Relaxed structures: Cmcm CrB(111) on Pmc21 AlGaN2(110) [wurtzite (10-10)]

2 cells of CrB(111) on 1 of AlGaN2(110), with [11-2] along [001]; the film is strained by +0.5% and −3.9% in the plane and +0.8% along its normal. The learned potential PET-MAD placed the film on the substrate, for up to three pairs of terminations. DFT then relaxed up to 6 Å on each side of the interface, with the rest of the substrate held and the rest of the film rigid, and the same atoms of each slab alone.

The interface (14 Al, 24 B, 24 Cr, 14 Ga and 28 N atoms), relaxed in r2SCAN+rVV10:
104
Lattice="5.0877 0 0 0 6.2776 0 0 0 43.2" pbc="T T F"
N 0.664 0.733 6.868
N 0.598 3.94 6.866
Al 2.41 0.768 7.09
Ga 2.391 3.917 7.09
Ga 0.029 2.321 7.642
Al 0.021 5.492 7.649
N 3.162 2.312 7.742
N 3.219 5.51 7.681
N 0.578 5.511 9.522
N 0.655 2.307 9.563
Al 2.534 2.336 9.583
Ga 2.524 5.49 9.582
Al 0.013 0.778 10.434
N 3.203 0.804 10.424
Ga 0.016 3.901 10.436
N 3.137 3.882 10.46
N 0.58 0.807 12.239
Ga 2.542 0.782 12.253
N 0.655 3.876 12.279
Al 2.544 3.909 12.26
N 3.199 2.38 13.144
Al 0 2.348 13.162
N 3.124 5.449 13.184
Ga 5.086 5.475 13.169
N 0.58 2.379 14.959
Ga 2.542 2.354 14.973
N 0.655 5.448 14.999
Al 2.544 5.481 14.98
N 3.124 0.744 15.904
Ga 5.086 0.769 15.889
Al 0 3.92 15.882
N 3.199 3.952 15.864
N 0.655 0.743 17.719
Al 2.544 0.775 17.7
Ga 2.542 3.926 17.693
N 0.58 3.951 17.678
N 3.124 2.316 18.624
Ga 5.086 2.341 18.609
Al 0 5.492 18.602
N 3.199 5.524 18.583
N 0.654 2.334 20.431
Al 2.547 2.36 20.431
N 0.589 5.518 20.379
Ga 2.544 5.497 20.422
N 3.2 0.82 21.307
Al 5.087 0.781 21.274
Ga 5.087 3.935 21.322
N 3.13 3.9 21.389
N 0.602 0.804 23.026
Ga 2.516 0.829 23.132
N 0.678 3.923 23.147
Al 2.557 3.903 23.22
Al 5.074 2.347 23.895
N 3.23 2.367 24.057
Ga 0.092 5.537 24.132
N 3.164 5.524 24.119
B 2.639 4.997 25.507
Cr 3.467 0.672 25.9
B 0.15 1.861 25.905
Cr 0.901 3.814 26.117
Cr 3.463 3.082 26.307
B 1.733 1.873 26.448
B 4.235 5.018 26.447
Cr 0.939 6.199 26.443
B 4.317 6.23 27.74
B 1.822 3.075 27.764
Cr 2.604 5.021 27.906
Cr 0.048 1.883 27.958
Cr 2.614 1.194 28.338
Cr 0.063 4.337 28.32
B 3.417 3.13 28.496
B 0.86 6.267 28.51
B 0.936 1.208 29.762
B 3.475 4.354 29.751
Cr 1.736 3.132 29.901
Cr 4.283 6.276 29.907
Cr 4.293 2.474 30.338
Cr 1.749 5.612 30.338
B 2.55 1.259 30.497
B 0.006 4.398 30.497
B 2.615 2.476 31.758
B 0.071 5.615 31.758
Cr 0.871 1.262 31.917
Cr 3.415 4.401 31.917
Cr 3.434 0.591 32.326
Cr 0.89 3.73 32.326
B 4.231 2.521 32.481
B 1.687 5.66 32.481
B 1.755 0.598 33.742
B 4.299 3.737 33.742
Cr 2.546 2.539 33.922
Cr 0.002 5.678 33.922
Cr 0.029 1.852 34.277
Cr 2.573 4.991 34.277
B 3.363 0.677 34.471
B 0.819 3.816 34.471
Cr 1.663 0.647 35.829
Cr 4.206 3.786 35.829
B 3.45 1.832 35.955
B 0.906 4.971 35.955
Cr 1.693 3.075 36.143
Cr 4.237 6.214 36.143
B 0.01 1.87 36.453
B 2.554 5.009 36.453

The strained slab of Cmcm CrB(111) alone (24 B and 24 Cr atoms), relaxed in r2SCAN+rVV10:
48
Lattice="5.0877 0 0 0 6.2776 0 0 0 24" pbc="T T F"
B 0.007 1.918 6.644
B 2.55 5.057 6.644
Cr 3.403 0.72 6.994
Cr 0.859 3.859 6.994
B 1.666 1.961 7.085
B 4.21 5.1 7.085
Cr 0.899 0.023 7.267
Cr 3.443 3.162 7.267
B 1.772 3.106 8.625
B 4.316 6.245 8.625
Cr 0.019 1.936 8.838
Cr 2.563 5.075 8.838
Cr 2.587 1.245 9.168
Cr 0.044 4.384 9.168
B 0.834 0.041 9.369
B 3.378 3.179 9.369
B 0.9 1.256 10.633
B 3.444 4.395 10.632
Cr 4.244 0.043 10.77
Cr 1.7 3.182 10.77
Cr 4.26 2.522 11.211
Cr 1.716 5.66 11.211
B 2.518 1.307 11.37
B 5.061 4.446 11.37
B 2.583 2.524 12.631
B 0.039 5.663 12.631
Cr 0.839 1.31 12.79
Cr 3.382 4.449 12.79
Cr 3.401 0.639 13.199
Cr 0.857 3.778 13.199
B 4.198 2.569 13.354
B 1.654 5.708 13.354
B 1.722 0.646 14.615
B 4.266 3.785 14.615
Cr 2.513 2.587 14.795
Cr 5.057 5.726 14.795
Cr 5.084 1.9 15.15
Cr 2.54 5.039 15.15
B 3.33 0.725 15.344
B 0.786 3.864 15.344
Cr 1.63 0.695 16.702
Cr 4.174 3.834 16.702
B 3.418 1.88 16.828
B 0.874 5.019 16.828
Cr 1.66 3.123 17.016
Cr 4.204 6.262 17.016
B 5.065 1.918 17.326
B 2.521 5.057 17.326
